Relaxed point defects in CaNb2O4 (Pbcm)

Each is one defect in a periodic cell, named by the atoms that it adds and removes. Nearby atoms may have rearranged, and its site needn't be the most stable one. Unless it was free, the lattice is the bulk crystal's, which may come from another functional.

Nb in place of one Ca atom (Ca15Nb33O64, charge +1), loosely relaxed in r2SCAN:
112
Lattice="-10.1167 0 5.8441 10.1167 0 5.8441 0 11.8979 0" pbc="T T T"
O 0.041 4.305 0.032
O 0.034 1.552 0.05
O -0.029 10.355 0.074
Nb 0.981 0.002 1.459
O 2.51 1.5 1.46
O -2.513 1.654 1.461
Nb -0.824 2.927 1.461
O -2.468 4.262 1.461
Ca -0.963 5.993 1.461
O 2.493 7.648 1.462
Nb 0.81 8.925 1.462
O 2.443 10.345 1.464
O -5.029 1.629 2.947
O 0.034 1.553 2.869
Nb 1.726 2.928 2.921
Nb -3.332 2.977 2.922
O 0.041 4.305 2.889
O -0.028 7.604 2.933
O 5.008 7.585 2.944
Nb -1.744 8.934 2.913
Nb 3.325 8.958 2.927
O -0.029 10.353 2.851
O 5.092 1.613 2.952
O -5.1 7.573 2.954
O -7.528 1.682 4.366
O -2.47 1.69 4.381
O 2.589 1.683 4.398
Nb -5.874 3.014 4.383
Nb -0.815 3.005 4.375
Nb 4.242 3.014 4.383
O -7.571 4.282 4.401
O -2.498 4.293 4.385
O 2.545 4.282 4.364
Ca -4.099 5.907 4.395
Ca 0.958 5.91 4.375
Ca 6.019 5.907 4.372
O -2.593 7.648 4.378
O 7.525 7.648 4.39
O 2.455 7.655 4.364
Nb -4.252 8.971 4.383
Nb 0.807 8.991 4.381
Nb 5.865 8.971 4.385
O -2.566 10.252 4.379
O 2.496 10.256 4.397
O 7.551 10.252 4.389
Ca -6.022 11.858 4.375
Ca -0.955 11.856 4.377
Ca 4.093 11.858 4.391
O -5.024 1.613 5.814
O 0.029 1.621 5.814
O 5.087 1.629 5.818
Nb -8.391 2.929 5.844
Nb -3.33 2.97 5.844
Nb 1.729 2.973 5.843
Nb 6.785 2.977 5.844
O -5.11 7.585 5.823
O -0.041 7.58 5.808
O 5.017 7.572 5.813
O 10.088 7.605 5.834
Nb -1.738 8.928 5.842
Nb 3.315 8.92 5.843
Nb -6.792 8.958 5.841
O -5.042 4.309 5.88
O 0.028 4.318 5.859
O 5.084 4.328 5.864
Nb 8.373 8.935 5.854
O -5.089 10.282 5.868
O -0.038 10.278 5.873
O 5.015 10.268 5.874
Ca -4.085 0.039 7.305
Ca 0.964 0.042 7.304
Ca 6.009 0.044 7.304
O -2.5 1.65 7.305
O 2.555 1.658 7.305
Nb -5.874 2.892 7.305
Nb -0.813 2.928 7.305
Nb 4.245 2.935 7.305
O -7.537 4.206 7.305
O -2.473 4.254 7.305
O 2.583 4.258 7.305
Ca -6.059 5.984 7.306
Ca -0.966 5.99 7.306
Ca 4.093 5.991 7.306
O -2.563 7.603 7.306
O 2.488 7.597 7.306
O 7.557 7.601 7.306
Nb -4.252 8.884 7.305
Nb 0.8 8.879 7.306
Nb 5.86 8.876 7.305
O -2.593 10.205 7.306
O 2.461 10.2 7.306
O 7.509 10.212 7.306
O -5.042 4.31 8.731
O 5.084 4.328 8.746
O -5.088 10.282 8.745
O -0.038 10.278 8.738
O 5.015 10.268 8.737
O 0.029 1.62 8.795
Nb -3.33 2.97 8.767
Nb 1.729 2.973 8.767
O 0.028 4.318 8.752
O -0.041 7.581 8.803
Nb -1.738 8.928 8.769
Nb 3.315 8.921 8.768
O -2.47 1.689 10.228
Nb -0.815 3.004 10.236
O -2.497 4.293 10.225
Ca 0.958 5.91 10.235
O 2.454 7.656 10.247
Nb 0.807 8.992 10.23
O 2.496 10.257 10.214
Ca -0.956 11.856 10.232
